Crystal record: Ba2IrH5 (I4mm)

Ba2IrH5 was derived from Sr2IrH5 (I4mm; itself a constructed crystal) by replacing Sr by Ba.

We optimised the atoms and lattice with plane-wave r2SCAN in VASP, keeping the symmetry. We then ran the hybrid HSE06 (Quantum ESPRESSO) and PBEsol+SOC (GPAW) on the result. For comparison we relaxed it with PBEsol (Quantum ESPRESSO).

Computing times, on virtual CPUs of a shared Intel Xeon server
Method | k-points | One run
r2SCAN (VASP) | 6×6×6 | not given
PBEsol (Quantum ESPRESSO) | 6×6×6 | 3.2 min on 1 CPU
PBEsol+SOC (GPAW) | 6×6×6 | not given
SCAN (GPAW) | 6×6×6 | not given
HSE06 (Quantum ESPRESSO) | 4×4×4 | 9.8 min on 16 CPUs
HSE12s (VASP) | 3×3×3 | not given
One run is the wall time to compute the 8-atom cell from scratch, at fixed geometry with those k-points, plus any analysis of its bands, orbitals and charges, which differs between methods. Semilocal runs correct the energies, forces and stresses of HSE12s (VASP) for a coarse k-mesh, and a single run's time leaves them out.

The crystal is tetragonal (I4mm). Its primitive cell in POSCAR format:
Ba2IrH5
1.0
-2.8142 2.8142 4.1278
2.8142 -2.8142 4.1278
2.8142 2.8142 -4.1278
H Ba Ir
5 2 1
Direct
0.0287 0.0287 0
0.4664 0.4664 0.4242
0.4664 0.0422 0
0.0422 0.0422 0.5758
0.0422 0.4664 0
0.5013 0.0013 0.5
0.0013 0.5013 0.5
0.2457 0.2457 0

Property | Method and value
Band gap (eV) | r2SCAN gives 0.45, HSE06 gives 0.73, PBEsol gives 0.38, PBEsol+SOC gives 0.31
Formation energy (eV/atom) | r2SCAN gives −0.670, PBEsol gives −0.605
Volume per atom (Å³) | r2SCAN gives 16.35, PBEsol gives 15.83
Bulk modulus (GPa) | PBEsol gives 39
Harmonic-mean electron mass (m_e) | r2SCAN gives 1.343
Shear modulus (GPa) | PBEsol gives 18
Debye temperature from elasticity (K) | PBEsol gives 228
Highest TO phonon at Γ (cm⁻¹) | PBEsol gives 1915

In r2SCAN the gap is direct; the valence edge is mainly Ir d.

At 0 K, r2SCAN finds no imaginary vibration at the zone centre.